Relaxed surfaces of SnZn2S4 (I-4)

Miller indices refer to the conventional cell with roughly a = 5.5 Å, c = 10.6 Å. A slab's termination, or an adsorbate's site, needn't be the most stable one. Unless it was free, the lattice is the bulk crystal's, which may come from another functional.

A (112) slab (16 S, 4 Sn and 8 Zn atoms), relaxed in r2SCAN with the first 14 atoms held:
28
Lattice="6.6254 0 0 0 7.5991 0 0 0 24.4863" pbc="T T F"
S 1.124 1.942 10.253
S 1.06 5.657 10.344
S 4.508 3.855 10.422
S 4.556 7.543 10.353
Sn 2.267 0 11.121
Zn 5.58 1.9 11.121
Zn 2.267 3.8 11.121
S 5.571 5.741 13.365
S 2.329 0.056 13.534
S 5.507 1.858 13.457
S 2.377 3.744 13.466
Zn 0.088 0 14.234
Sn 0.088 3.8 14.234
Zn 3.401 5.699 14.234
S 6.44 4.569 6.775
S 6.378 6.705 6.776
S 3.735 1.787 6.911
S 3.243 5.697 7.076
Sn 4.394 3.766 7.97
Zn 4.464 7.507 7.974
Zn 1.328 5.81 8.151
S 3.364 5.525 16.548
S 0.191 7.393 16.523
S 0.121 3.7 16.662
Zn 4.434 3.573 16.841
Zn 1.255 1.699 16.91
S 3.398 1.735 17.521
Sn 4.74 7.125 18.008

A (001) slab (24 S, 6 Sn and 12 Zn atoms), relaxed in r2SCAN with the first 16 atoms held:
42
Lattice="7.5991 0 0 0 7.5991 0 0 0 30.5628" pbc="T T F"
Zn 5.699 1.9 12.568
Zn 1.9 5.699 12.568
S 0.056 1.942 13.847
S 3.744 1.858 13.847
S 3.855 5.741 13.847
S 7.543 5.657 13.847
Sn 0 0 15.281
Zn 3.8 0 15.281
Zn 0 3.8 15.281
Sn 3.8 3.8 15.281
S 5.657 0.056 16.716
S 5.741 3.744 16.716
S 1.858 3.855 16.716
S 1.942 7.543 16.716
Zn 1.9 1.9 17.995
Zn 5.699 5.699 17.995
Zn 5.699 5.699 8.226
S 0.029 1.77 8.361
S 3.771 2.03 8.361
S 0.213 5.651 8.453
S 3.587 5.748 8.453
Zn 7.591 0.079 9.886
Sn 3.716 0.231 9.857
Sn 0.084 3.568 9.857
Zn 3.807 3.72 9.886
S 1.816 0.075 11.339
S 1.984 3.725 11.339
S 5.722 3.872 11.27
S 5.677 7.527 11.27
S 3.725 5.616 19.224
S 0.075 5.783 19.224
S 3.871 1.877 19.293
S 7.527 1.922 19.293
Zn 0.079 0.007 20.677
Zn 3.721 3.792 20.677
Sn 0.232 3.883 20.706
Sn 3.568 7.515 20.706
S 5.748 4.012 22.11
S 5.651 7.386 22.11
S 2.03 3.828 22.202
S 1.769 7.571 22.202
Zn 5.699 1.9 22.336
